Relaxed structures from a DFT study of the ligand transfer F* + TiCl4 → Cl* + TiFCl3, which hands Cl to a top Zn atom (originally bonded to 5 F) on ZnF2(110)

They can include metastable forms and reference structures, such as a clean host or a free molecule. Learned potentials proposed many of the starting structures, and made any amorphous part.

A slab (Cl4F96TiZn48), relaxed in r2SCAN+rVV10 with the first 40 atoms held:
149
Lattice="13.2354 0 0 6.6177 12.4841 0 0 0 25" pbc="T T F"
F 0.038 0 6
F 6.654 0 6
F 6.655 3.121 6
F 13.273 3.121 6
F 6.655 6.242 6
F 13.272 6.242 6
F 6.656 9.364 6
F 13.272 9.363 6
F 4.474 1.561 6.997
F 11.092 1.561 6.997
F 4.474 4.682 6.997
F 11.091 4.682 6.997
F 4.474 7.803 6.997
F 11.091 7.803 6.997
F 11.091 10.924 6.997
F 17.709 10.924 6.997
Zn 6.56 1.561 7.133
Zn 13.178 1.561 7.133
Zn 6.56 4.682 7.133
Zn 13.178 4.682 7.133
Zn 6.56 7.803 7.133
Zn 13.178 7.803 7.133
Zn 6.56 10.924 7.133
Zn 13.178 10.924 7.133
F 2.024 1.561 7.246
F 8.642 1.561 7.245
F 8.642 4.682 7.246
F 15.259 4.682 7.246
F 8.642 7.803 7.246
F 15.259 7.803 7.245
F 8.642 10.924 7.246
F 15.259 10.924 7.246
Zn 3.267 0 7.311
Zn 9.885 0 7.311
Zn 3.267 3.121 7.311
Zn 9.884 3.121 7.311
Zn 9.884 6.242 7.311
Zn 16.502 6.242 7.311
Zn 9.884 9.363 7.311
Zn 16.502 9.363 7.311
F 13.097 6.25 8.532
F 13.097 9.356 8.532
F 6.463 0.001 8.555
F 13.085 0.008 8.556
F 6.467 3.114 8.556
F 13.081 3.121 8.555
F 6.466 6.245 8.558
F 6.466 9.361 8.558
F 9.996 0.015 9.268
F 3.378 3.106 9.268
F 9.997 3.126 9.269
F 3.335 6.258 9.273
F 10.01 6.285 9.287
F 10.01 9.321 9.287
F 16.571 9.348 9.273
F 9.997 12.48 9.269
F 14.55 4.66 10.427
F 14.55 10.946 10.427
F 1.31 1.552 10.468
F 7.928 1.569 10.468
F 7.914 4.683 10.456
Zn 13.214 6.204 10.483
F 7.928 7.803 10.527
Zn 13.214 9.402 10.483
F 7.914 10.923 10.456
Zn 6.603 0.021 10.555
Zn 3.296 1.555 10.574
Zn 9.914 1.567 10.574
Zn 6.603 3.128 10.564
Zn 13.221 3.101 10.555
Zn 3.301 4.674 10.552
F 5.276 4.669 10.616
Zn 9.904 4.698 10.554
F 11.909 4.661 10.628
Zn 6.6 6.245 10.559
F 5.273 7.803 10.624
F 11.948 7.803 10.649
F 14.524 7.803 10.582
Zn 16.528 7.803 10.597
Zn 6.6 9.361 10.559
Zn 9.904 10.907 10.554
F 11.909 10.945 10.628
Zn 16.536 10.932 10.552
F 18.511 10.937 10.616
Zn 19.838 12.477 10.564
F 5.281 1.57 10.668
F 11.899 1.552 10.668
Zn 9.924 7.803 10.729
F 3.235 -0.001 11.864
F 3.206 3.126 11.877
F 9.852 3.123 11.864
F 9.838 6.154 11.902
F 16.51 6.211 11.868
F 16.51 9.394 11.868
F 9.838 9.451 11.902
F 16.442 12.48 11.877
F 13.399 6.049 12.502
F 13.399 9.557 12.502
F 6.726 0.038 12.567
F 6.717 3.132 12.573
F 13.344 3.083 12.567
F 6.564 6.21 12.555
F 6.563 9.396 12.555
F 6.717 12.474 12.573
F 11.308 7.803 13.242
Zn 13.264 7.803 13.414
F 8.643 7.803 13.65
F 15.257 7.803 13.71
Zn 9.933 0.011 13.832
Zn 3.315 3.111 13.832
Zn 9.946 3.16 13.815
Zn 3.317 6.239 13.837
Zn 16.552 9.366 13.836
Zn 9.946 12.445 13.815
F 4.565 1.528 13.935
F 11.183 1.594 13.935
Zn 13.262 1.55 14.011
Zn 6.645 1.572 14.011
Zn 13.257 4.638 13.968
F 4.53 4.657 13.986
Zn 6.662 4.689 14
F 11.235 4.719 13.975
Zn 9.993 6.334 13.955
Zn 6.632 7.803 13.956
Zn 9.993 9.271 13.955
Zn 6.662 10.916 14
F 11.235 10.887 13.974
F 17.766 10.948 13.987
Zn 13.257 10.968 13.968
F 2.113 1.559 14.105
F 8.731 1.563 14.105
F 8.762 4.704 14.11
F 15.299 4.719 14.148
F 4.493 7.803 14.08
F 8.762 10.902 14.11
F 15.298 10.887 14.148
F 13.112 6.522 15.042
F 13.112 9.084 15.042
F 6.585 3.128 15.138
F 6.625 6.258 15.114
F 6.627 9.347 15.114
F 19.819 12.478 15.138
F 13.223 3.14 15.151
F 13.223 12.465 15.151
Cl 10.426 7.803 15.902
Ti 13.05 7.803 16.617
Cl 15.29 7.803 16.741
Cl 12.57 6.111 17.924
Cl 12.57 9.494 17.924

A slab (Cl4F96TiZn48), relaxed in r2SCAN+rVV10 with the first 40 atoms held:
149
Lattice="13.2354 0 0 6.6177 12.4841 0 0 0 25" pbc="T T F"
F 0.038 0 6
F 6.654 0 6
F 6.655 3.121 6
F 13.273 3.121 6
F 6.655 6.242 6
F 13.272 6.242 6
F 6.656 9.364 6
F 13.272 9.363 6
F 4.474 1.561 6.997
F 11.092 1.561 6.997
F 4.474 4.682 6.997
F 11.091 4.682 6.997
F 4.474 7.803 6.997
F 11.091 7.803 6.997
F 11.091 10.924 6.997
F 17.709 10.924 6.997
Zn 6.56 1.561 7.133
Zn 13.178 1.561 7.133
Zn 6.56 4.682 7.133
Zn 13.178 4.682 7.133
Zn 6.56 7.803 7.133
Zn 13.178 7.803 7.133
Zn 6.56 10.924 7.133
Zn 13.178 10.924 7.133
F 2.024 1.561 7.246
F 8.642 1.561 7.245
F 8.642 4.682 7.246
F 15.259 4.682 7.246
F 8.642 7.803 7.246
F 15.259 7.803 7.245
F 8.642 10.924 7.246
F 15.259 10.924 7.246
Zn 3.267 0 7.311
Zn 9.885 0 7.311
Zn 3.267 3.121 7.311
Zn 9.884 3.121 7.311
Zn 9.884 6.242 7.311
Zn 16.502 6.242 7.311
Zn 9.884 9.363 7.311
Zn 16.502 9.363 7.311
F 13.075 3.133 8.533
F 13.077 6.243 8.54
F 13.074 9.352 8.531
F 6.464 0.003 8.554
F 6.47 3.126 8.563
F 6.467 6.242 8.568
F 6.469 9.358 8.562
F 19.699 12.482 8.554
F 3.399 0 9.256
F 10.017 0.002 9.256
F 3.377 3.156 9.272
F 10.012 3.158 9.273
F 3.351 6.242 9.292
F 10.028 6.242 9.293
F 10.013 9.326 9.273
F 16.612 9.328 9.271
F 1.325 1.537 10.398
F 7.93 10.915 10.449
F 14.56 10.949 10.397
Zn 3.312 1.567 10.533
F 7.93 1.569 10.451
Zn 9.916 1.569 10.533
Zn 13.229 3.086 10.488
F 7.937 4.694 10.486
F 14.541 4.675 10.499
Zn 13.217 6.241 10.493
F 7.937 7.789 10.484
F 14.541 7.808 10.501
Zn 13.229 9.399 10.485
Zn 9.915 10.916 10.532
Zn 16.548 10.918 10.532
Zn 6.614 0.013 10.565
F 11.902 1.538 10.62
Zn 6.613 3.133 10.568
Zn 3.302 4.711 10.636
Zn 9.922 4.712 10.64
Zn 6.606 6.242 10.583
Zn 9.922 7.771 10.639
Zn 16.538 7.773 10.635
Zn 6.613 9.35 10.565
F 11.902 10.947 10.618
Zn 6.614 12.472 10.564
F 5.298 1.567 10.661
F 5.291 4.685 10.672
F 11.923 4.664 10.685
F 5.291 7.798 10.67
F 11.923 7.819 10.686
F 18.534 10.917 10.66
F 3.22 0 11.839
F 9.84 0 11.839
F 9.823 9.391 11.85
F 16.49 9.393 11.847
F 3.254 3.091 11.851
F 9.825 3.093 11.853
F 9.855 6.242 11.975
F 16.513 6.242 11.971
F 13.364 2.945 12.468
F 13.326 6.239 12.498
F 13.365 9.542 12.463
F 6.748 0.017 12.576
F 6.727 3.143 12.578
F 6.703 6.241 12.6
F 6.728 9.336 12.575
F 6.749 12.468 12.574
Zn 13.271 4.555 13.641
Zn 13.272 7.93 13.629
F 11.269 4.627 13.71
F 11.269 7.859 13.703
Zn 3.342 0 13.789
Zn 9.962 0 13.789
Zn 3.364 3.114 13.805
Zn 9.95 3.115 13.806
F 15.269 4.612 13.828
F 15.269 7.874 13.82
Zn 9.949 9.368 13.802
Zn 16.602 9.369 13.801
F 4.593 1.543 13.897
F 11.207 1.563 13.936
F 11.206 10.922 13.931
F 17.829 10.939 13.894
Zn 13.287 1.53 14.035
Zn 6.668 1.567 13.998
Zn 6.662 4.689 14.025
Zn 6.662 7.791 14.024
Zn 6.668 10.912 13.989
Zn 13.288 10.956 14.032
F 8.746 1.544 14.095
F 2.136 1.563 14.133
F 4.527 4.678 14.062
Zn 10.06 6.243 14.067
Zn 16.469 6.242 14.069
F 4.527 7.804 14.06
F 8.746 10.938 14.095
F 15.372 10.921 14.129
F 8.792 4.663 14.158
F 8.792 7.82 14.156
F 13.216 3.204 15.043
F 13.272 6.25 14.954
F 13.215 9.28 15.033
F 6.602 3.117 15.141
F 6.6 9.365 15.137
F 6.597 0.011 15.165
F 6.637 6.24 15.163
F 19.829 12.465 15.157
Cl 10.893 6.253 16.408
Cl 15.643 6.255 16.448
Ti 13.272 6.28 16.845
Cl 13.254 8.056 18.066
Cl 13.255 4.564 18.153

A slab (Cl4F96TiZn48), relaxed in r2SCAN+rVV10 with the first 40 atoms held:
149
Lattice="13.2354 0 0 6.6177 12.4841 0 0 0 25" pbc="T T F"
F 0.038 0 6
F 6.654 0 6
F 6.655 3.121 6
F 13.273 3.121 6
F 6.655 6.242 6
F 13.272 6.242 6
F 6.656 9.364 6
F 13.272 9.363 6
F 4.474 1.561 6.997
F 11.092 1.561 6.997
F 4.474 4.682 6.997
F 11.091 4.682 6.997
F 4.474 7.803 6.997
F 11.091 7.803 6.997
F 11.091 10.924 6.997
F 17.709 10.924 6.997
Zn 6.56 1.561 7.133
Zn 13.178 1.561 7.133
Zn 6.56 4.682 7.133
Zn 13.178 4.682 7.133
Zn 6.56 7.803 7.133
Zn 13.178 7.803 7.133
Zn 6.56 10.924 7.133
Zn 13.178 10.924 7.133
F 2.024 1.561 7.246
F 8.642 1.561 7.245
F 8.642 4.682 7.246
F 15.259 4.682 7.246
F 8.642 7.803 7.246
F 15.259 7.803 7.245
F 8.642 10.924 7.246
F 15.259 10.924 7.246
Zn 3.267 0 7.311
Zn 9.885 0 7.311
Zn 3.267 3.121 7.311
Zn 9.884 3.121 7.311
Zn 9.884 6.242 7.311
Zn 16.502 6.242 7.311
Zn 9.884 9.363 7.311
Zn 16.502 9.363 7.311
F 6.478 0.02 8.547
F 6.472 6.22 8.548
F 6.482 9.358 8.547
F 13.099 0.003 8.553
F 6.477 3.127 8.559
F 13.094 3.122 8.558
F 13.097 6.24 8.558
F 13.098 9.364 8.552
F 3.382 0.014 9.265
F 9.951 0.034 9.265
F 3.404 3.125 9.271
F 9.922 3.152 9.299
F 3.394 6.229 9.271
F 9.927 6.207 9.292
F 9.965 9.338 9.263
F 16.594 9.359 9.261
F 1.317 1.567 10.473
Zn 6.591 3.104 10.537
F 14.553 4.681 10.472
Zn 6.584 6.268 10.509
F 7.905 7.815 10.505
F 14.546 7.797 10.48
Zn 6.591 9.385 10.545
F 7.927 10.937 10.475
Zn 9.91 10.928 10.537
F 14.538 10.9 10.467
Zn 16.528 10.92 10.534
Zn 13.215 12.453 10.521
Zn 13.214 0.012 10.56
Zn 3.292 1.564 10.568
F 7.896 1.563 10.568
Zn 9.912 1.586 10.606
F 11.903 1.563 10.622
Zn 13.208 3.126 10.562
Zn 3.292 4.681 10.57
F 7.88 4.671 10.633
F 11.899 4.683 10.641
Zn 13.208 6.235 10.564
F 5.266 7.824 10.571
Zn 9.907 7.784 10.595
F 11.902 7.795 10.616
Zn 16.52 7.8 10.566
Zn 13.206 9.347 10.564
F 11.894 10.909 10.569
F 18.513 10.939 10.587
F 5.288 1.558 10.66
F 5.292 4.66 10.699
Zn 9.905 4.692 10.705
F 9.905 9.404 11.831
F 16.482 12.442 11.821
F 3.279 0.012 11.871
F 3.261 3.122 11.878
F 9.911 3.092 11.93
F 16.501 6.239 11.877
F 9.89 6.295 11.92
F 16.503 9.355 11.865
F 6.479 6.376 12.51
F 6.585 9.433 12.545
F 13.196 12.339 12.518
F 0.083 0.006 12.559
F 13.346 3.122 12.554
F 13.349 6.249 12.56
F 13.269 9.342 12.575
F 6.52 3.023 12.675
Zn 6.584 4.739 13.642
F 8.571 4.702 13.62
Zn 3.31 0.016 13.83
Zn 6.614 1.394 13.816
F 8.583 1.464 13.762
Zn 3.28 3.132 13.832
F 11.151 4.757 13.817
Zn 16.507 6.248 13.839
F 8.635 7.905 13.786
Zn 9.942 9.39 13.788
Zn 16.57 9.353 13.824
Zn 16.523 12.467 13.785
F 11.153 1.484 13.857
Zn 6.63 7.884 13.937
Zn 13.206 1.564 13.984
Zn 9.919 3.129 13.968
F 4.586 4.688 13.974
Zn 13.18 4.688 13.987
Zn 9.846 6.259 14.003
F 11.141 7.848 13.984
Zn 13.212 7.787 14
F 8.706 10.937 14.045
Zn 13.245 10.866 14.04
F 17.777 10.909 13.979
Zn 6.625 10.951 14.011
F 11.167 10.962 14.008
F 2.108 1.558 14.076
F 4.59 1.616 14.056
F 15.34 4.684 14.102
F 4.569 7.757 14.054
F 15.331 7.826 14.055
F 15.313 10.903 14.057
F 6.923 6.16 15.003
F 6.59 0.016 15.122
F 13.224 0.017 15.14
F 13.181 3.123 15.106
F 13.235 6.237 15.133
F 6.592 9.368 15.141
F 13.212 9.331 15.172
F 6.685 3.744 15.581
Cl 9.493 3.154 16.152
Cl 9.394 6.408 16.394
Ti 7.58 4.955 16.692
Cl 5.852 6.081 17.535
Cl 7.994 4.128 18.679

A slab (ClF95Zn48), relaxed in r2SCAN+rVV10 with the first 40 atoms held:
144
Lattice="13.2354 0 0 6.6177 12.4841 0 0 0 25" pbc="T T F"
F 0.038 0 6
F 6.654 0 6
F 6.655 3.121 6
F 13.273 3.121 6
F 6.655 6.242 6
F 13.272 6.242 6
F 6.656 9.364 6
F 13.272 9.363 6
F 4.474 1.561 6.997
F 11.092 1.561 6.997
F 4.474 4.682 6.997
F 11.091 4.682 6.997
F 4.474 7.803 6.997
F 11.091 7.803 6.997
F 11.091 10.924 6.997
F 17.709 10.924 6.997
Zn 6.56 1.561 7.133
Zn 13.178 1.561 7.133
Zn 6.56 4.682 7.133
Zn 13.178 4.682 7.133
Zn 6.56 7.803 7.133
Zn 13.178 7.803 7.133
Zn 6.56 10.924 7.133
Zn 13.178 10.924 7.133
F 2.024 1.561 7.246
F 8.642 1.561 7.245
F 8.642 4.682 7.246
F 15.259 4.682 7.246
F 8.642 7.803 7.246
F 15.259 7.803 7.245
F 8.642 10.924 7.246
F 15.259 10.924 7.246
Zn 3.267 0 7.311
Zn 9.885 0 7.311
Zn 3.267 3.121 7.311
Zn 9.884 3.121 7.311
Zn 9.884 6.242 7.311
Zn 16.502 6.242 7.311
Zn 9.884 9.363 7.311
Zn 16.502 9.363 7.311
F 6.439 0.008 8.556
F 6.471 3.124 8.56
F 13.072 3.122 8.558
F 6.471 6.241 8.554
F 13.062 6.244 8.555
F 6.464 9.358 8.556
F 13.067 9.364 8.559
F 19.665 12.479 8.555
F 10.045 0.02 9.261
F 3.438 3.138 9.261
F 10.029 3.132 9.276
F 3.432 6.242 9.274
F 10.034 6.235 9.276
F 10.031 9.349 9.264
F 16.674 9.35 9.26
F 10.063 12.474 9.257
F 1.315 1.532 10.369
F 7.944 1.553 10.42
F 7.962 4.689 10.443
F 14.571 4.695 10.406
F 7.95 7.792 10.446
F 14.568 7.801 10.399
F 7.943 10.933 10.394
F 14.546 10.943 10.386
Zn 3.308 1.55 10.525
Zn 6.642 6.238 10.545
Zn 6.631 9.371 10.543
Zn 9.929 10.913 10.549
Zn 16.537 10.935 10.522
Zn 6.605 0.001 10.552
Zn 13.223 -0.001 10.556
Zn 9.931 1.576 10.569
Zn 6.643 3.118 10.552
Zn 13.273 3.121 10.554
Zn 3.328 4.691 10.598
Zn 9.956 4.684 10.59
Zn 13.258 6.246 10.551
Zn 9.941 7.793 10.566
Zn 16.561 7.797 10.592
Zn 13.258 9.361 10.559
F 5.301 1.576 10.704
F 11.918 1.583 10.713
F 5.328 4.683 10.688
F 11.938 4.679 10.698
F 5.327 7.793 10.692
F 11.927 7.798 10.705
F 11.917 10.909 10.701
F 18.528 10.918 10.691
F 9.826 0.006 11.84
F 3.071 3.074 11.796
F 9.821 9.359 11.847
F 16.321 9.408 11.803
F 9.801 12.469 11.834
F 9.791 3.126 11.891
F 9.831 6.247 11.894
F 16.451 6.25 11.885
F 6.872 9.418 12.529
F 0.164 0.004 12.558
F 6.898 3.107 12.557
F 13.511 3.111 12.551
F 6.881 6.207 12.598
F 13.474 6.267 12.555
F 13.456 9.343 12.563
F 13.398 12.47 12.553
F 4.596 4.492 13.4
F 4.645 8.011 13.437
F 11.311 4.654 13.637
Zn 3.258 3.084 13.748
Zn 9.958 0.008 13.791
F 4.571 1.539 13.755
Zn 10.028 3.118 13.839
Zn 3.704 6.255 13.846
Zn 10.138 6.28 13.834
Zn 9.901 9.36 13.799
Zn 16.509 9.389 13.754
Zn 9.98 12.46 13.784
F 11.225 1.556 13.872
Zn 6.526 4.642 13.917
Zn 6.632 7.81 13.875
F 11.239 7.876 13.9
F 11.204 10.886 13.865
F 17.811 10.931 13.854
Zn 6.651 1.548 13.964
Zn 13.303 1.546 13.986
Zn 13.404 4.691 13.952
Zn 13.408 7.788 13.992
Zn 6.65 10.91 13.988
Zn 13.275 10.913 13.984
F 8.751 1.555 14.132
F 8.716 7.794 14.102
F 15.356 10.953 14.126
F 2.138 1.516 14.175
F 15.513 4.746 14.219
F 15.535 7.726 14.229
F 8.745 10.933 14.156
Cl 8.789 4.769 14.949
F 5.674 6.241 14.856
F 6.522 -0.001 15.109
F 6.346 3.113 15.085
F 13.229 3.135 15.088
F 13.121 6.23 15.091
F 6.557 9.297 15.088
F 13.312 9.345 15.117
F 19.784 12.466 15.122

A slab (Cl4F96TiZn48), relaxed in r2SCAN+rVV10 with the first 40 atoms held:
149
Lattice="13.2354 0 0 6.6177 12.4841 0 0 0 27.5" pbc="T T F"
F 0.038 0 6
F 6.654 0 6
F 6.655 3.121 6
F 13.273 3.121 6
F 6.655 6.242 6
F 13.272 6.242 6
F 6.656 9.364 6
F 13.272 9.363 6
F 4.474 1.561 6.997
F 11.092 1.561 6.997
F 4.474 4.682 6.997
F 11.091 4.682 6.997
F 4.474 7.803 6.997
F 11.091 7.803 6.997
F 11.091 10.924 6.997
F 17.709 10.924 6.997
Zn 6.56 1.561 7.133
Zn 13.178 1.561 7.133
Zn 6.56 4.682 7.133
Zn 13.178 4.682 7.133
Zn 6.56 7.803 7.133
Zn 13.178 7.803 7.133
Zn 6.56 10.924 7.133
Zn 13.178 10.924 7.133
F 2.024 1.561 7.246
F 8.642 1.561 7.245
F 8.642 4.682 7.246
F 15.259 4.682 7.246
F 8.642 7.803 7.246
F 15.259 7.803 7.245
F 8.642 10.924 7.246
F 15.259 10.924 7.246
Zn 3.267 0 7.311
Zn 9.885 0 7.311
Zn 3.267 3.121 7.311
Zn 9.884 3.121 7.311
Zn 9.884 6.242 7.311
Zn 16.502 6.242 7.311
Zn 9.884 9.363 7.311
Zn 16.502 9.363 7.311
F 13.097 6.25 8.532
F 13.097 9.356 8.532
F 6.463 0.001 8.555
F 13.085 0.008 8.556
F 6.467 3.114 8.556
F 13.081 3.121 8.555
F 6.466 6.245 8.558
F 6.466 9.361 8.558
F 9.996 0.016 9.268
F 3.378 3.106 9.268
F 9.997 3.126 9.269
F 3.335 6.258 9.273
F 10.01 6.285 9.287
F 10.01 9.321 9.287
F 16.571 9.348 9.273
F 9.997 12.48 9.269
F 14.55 4.66 10.427
F 14.55 10.946 10.427
F 1.31 1.552 10.468
F 7.927 1.569 10.468
F 7.914 4.683 10.456
Zn 13.214 6.204 10.483
F 7.928 7.803 10.527
Zn 13.214 9.402 10.483
F 7.914 10.923 10.456
Zn 6.603 0.021 10.555
Zn 3.296 1.555 10.574
Zn 9.913 1.567 10.574
Zn 6.603 3.128 10.564
Zn 13.221 3.101 10.555
Zn 3.301 4.674 10.552
F 5.276 4.669 10.616
Zn 9.904 4.698 10.554
F 11.909 4.661 10.628
Zn 6.6 6.245 10.559
F 5.273 7.803 10.624
F 11.948 7.803 10.649
F 14.524 7.803 10.582
Zn 16.528 7.803 10.597
Zn 6.6 9.361 10.559
Zn 9.904 10.907 10.554
F 11.909 10.945 10.628
Zn 16.536 10.932 10.552
F 18.511 10.937 10.616
Zn 19.838 12.477 10.564
F 5.281 1.57 10.668
F 11.899 1.552 10.668
Zn 9.924 7.803 10.729
F 3.235 -0.001 11.864
F 3.206 3.126 11.877
F 9.852 3.123 11.864
F 9.838 6.154 11.902
F 16.51 6.211 11.868
F 16.51 9.394 11.868
F 9.838 9.451 11.901
F 16.442 12.48 11.877
F 13.398 6.049 12.502
F 13.399 9.557 12.502
F 6.726 0.038 12.567
F 6.717 3.132 12.573
F 13.343 3.083 12.567
F 6.563 6.21 12.555
F 6.563 9.396 12.555
F 6.717 12.474 12.573
F 11.308 7.803 13.242
Zn 13.264 7.803 13.414
F 8.643 7.803 13.65
F 15.257 7.803 13.71
Zn 9.933 0.011 13.832
Zn 3.315 3.111 13.832
Zn 9.946 3.16 13.815
Zn 3.317 6.239 13.837
Zn 16.552 9.366 13.836
Zn 9.946 12.445 13.815
F 4.565 1.528 13.935
F 11.182 1.594 13.935
Zn 13.262 1.55 14.011
Zn 6.645 1.572 14.011
Zn 13.257 4.638 13.968
F 4.53 4.657 13.986
Zn 6.662 4.69 14
F 11.235 4.719 13.975
Zn 9.993 6.334 13.955
Zn 6.632 7.803 13.956
Zn 9.993 9.271 13.955
Zn 6.662 10.916 14
F 11.235 10.887 13.974
F 17.766 10.948 13.987
Zn 13.257 10.968 13.968
F 2.113 1.559 14.105
F 8.731 1.563 14.105
F 8.762 4.704 14.11
F 15.298 4.719 14.148
F 4.493 7.803 14.08
F 8.762 10.902 14.11
F 15.298 10.887 14.148
F 13.112 6.522 15.042
F 13.112 9.084 15.042
F 6.584 3.128 15.138
F 6.625 6.258 15.114
F 6.627 9.347 15.114
F 19.819 12.478 15.138
F 13.223 3.14 15.151
F 13.223 12.465 15.151
Cl 10.426 7.803 15.902
Ti 13.05 7.803 16.617
Cl 15.289 7.803 16.741
Cl 12.57 6.111 17.924
Cl 12.57 9.494 17.924

A slab (Cl4F96TiZn48), relaxed in r2SCAN+rVV10 with the first 40 atoms held:
149
Lattice="13.2354 0 0 6.6177 12.4841 0 0 0 27.5" pbc="T T F"
F 0.038 0 6
F 6.654 0 6
F 6.655 3.121 6
F 13.273 3.121 6
F 6.655 6.242 6
F 13.272 6.242 6
F 6.656 9.364 6
F 13.272 9.363 6
F 4.474 1.561 6.997
F 11.092 1.561 6.997
F 4.474 4.682 6.997
F 11.091 4.682 6.997
F 4.474 7.803 6.997
F 11.091 7.803 6.997
F 11.091 10.924 6.997
F 17.709 10.924 6.997
Zn 6.56 1.561 7.133
Zn 13.178 1.561 7.133
Zn 6.56 4.682 7.133
Zn 13.178 4.682 7.133
Zn 6.56 7.803 7.133
Zn 13.178 7.803 7.133
Zn 6.56 10.924 7.133
Zn 13.178 10.924 7.133
F 2.024 1.561 7.246
F 8.642 1.561 7.245
F 8.642 4.682 7.246
F 15.259 4.682 7.246
F 8.642 7.803 7.246
F 15.259 7.803 7.245
F 8.642 10.924 7.246
F 15.259 10.924 7.246
Zn 3.267 0 7.311
Zn 9.885 0 7.311
Zn 3.267 3.121 7.311
Zn 9.884 3.121 7.311
Zn 9.884 6.242 7.311
Zn 16.502 6.242 7.311
Zn 9.884 9.363 7.311
Zn 16.502 9.363 7.311
F 13.075 3.133 8.533
F 13.077 6.242 8.54
F 13.074 9.352 8.532
F 6.464 0.003 8.554
F 6.47 3.126 8.563
F 6.467 6.242 8.567
F 6.469 9.359 8.562
F 19.699 12.481 8.554
F 3.399 -0.001 9.256
F 10.017 0.001 9.256
F 3.377 3.157 9.272
F 10.013 3.158 9.273
F 3.351 6.241 9.292
F 10.028 6.241 9.293
F 10.012 9.327 9.273
F 16.613 9.328 9.272
F 1.325 1.536 10.397
F 7.93 1.569 10.449
F 14.56 10.948 10.398
Zn 3.313 1.567 10.532
Zn 9.916 1.569 10.533
Zn 13.229 3.086 10.487
F 7.937 4.694 10.486
F 14.541 4.676 10.501
Zn 13.217 6.243 10.493
F 7.937 7.789 10.484
F 14.541 7.809 10.499
Zn 13.229 9.398 10.487
F 7.929 10.914 10.451
Zn 9.915 10.915 10.533
Zn 16.548 10.917 10.533
Zn 6.614 0.013 10.565
F 11.902 1.537 10.619
Zn 6.613 3.133 10.567
Zn 3.302 4.711 10.636
Zn 9.922 4.712 10.64
Zn 6.606 6.242 10.583
Zn 9.921 7.772 10.639
Zn 16.538 7.773 10.635
Zn 6.613 9.35 10.565
F 11.902 10.947 10.619
Zn 6.614 12.472 10.565
F 5.298 1.567 10.66
F 5.29 4.685 10.671
F 11.923 4.665 10.686
F 5.291 7.798 10.67
F 11.923 7.82 10.685
F 18.533 10.917 10.661
F 3.221 0 11.839
F 9.839 0 11.839
F 3.255 3.091 11.849
F 16.489 9.392 11.849
F 9.823 3.093 11.851
F 9.824 9.39 11.851
F 9.854 6.243 11.974
F 16.513 6.243 11.971
F 13.364 2.943 12.465
F 13.325 6.244 12.498
F 13.364 9.54 12.467
F 6.748 0.017 12.575
F 6.728 3.143 12.577
F 6.703 6.24 12.6
F 6.728 9.336 12.575
F 6.747 12.469 12.576
Zn 13.271 4.556 13.632
Zn 13.272 7.931 13.639
F 11.269 4.625 13.702
F 11.269 7.857 13.711
Zn 3.342 -0.001 13.789
Zn 9.961 0 13.789
Zn 3.364 3.113 13.804
Zn 9.95 3.115 13.804
F 15.269 4.611 13.819
F 15.269 7.872 13.828
Zn 9.948 9.367 13.803
Zn 16.601 9.369 13.803
F 4.593 1.543 13.896
F 11.206 1.562 13.935
F 11.206 10.92 13.932
F 17.828 10.939 13.896
Zn 13.287 1.53 14.036
Zn 6.668 1.569 13.994
Zn 6.662 4.69 14.025
Zn 6.662 7.792 14.024
Zn 6.668 10.914 13.991
Zn 13.287 10.956 14.033
F 8.746 1.545 14.095
F 2.136 1.562 14.132
F 4.526 4.678 14.062
Zn 10.059 6.24 14.067
Zn 16.469 6.24 14.069
F 4.527 7.803 14.061
F 8.745 10.938 14.095
F 15.372 10.92 14.129
F 8.792 4.662 14.156
F 8.792 7.819 14.157
F 13.215 3.208 15.038
F 13.271 6.244 14.954
F 13.215 9.282 15.04
F 6.602 3.117 15.139
F 6.601 9.366 15.137
F 6.596 0.014 15.161
F 6.637 6.242 15.163
F 19.829 12.466 15.159
Cl 10.892 6.225 16.407
Cl 15.642 6.228 16.448
Ti 13.271 6.233 16.845
Cl 13.253 4.485 18.11
Cl 13.252 7.979 18.11
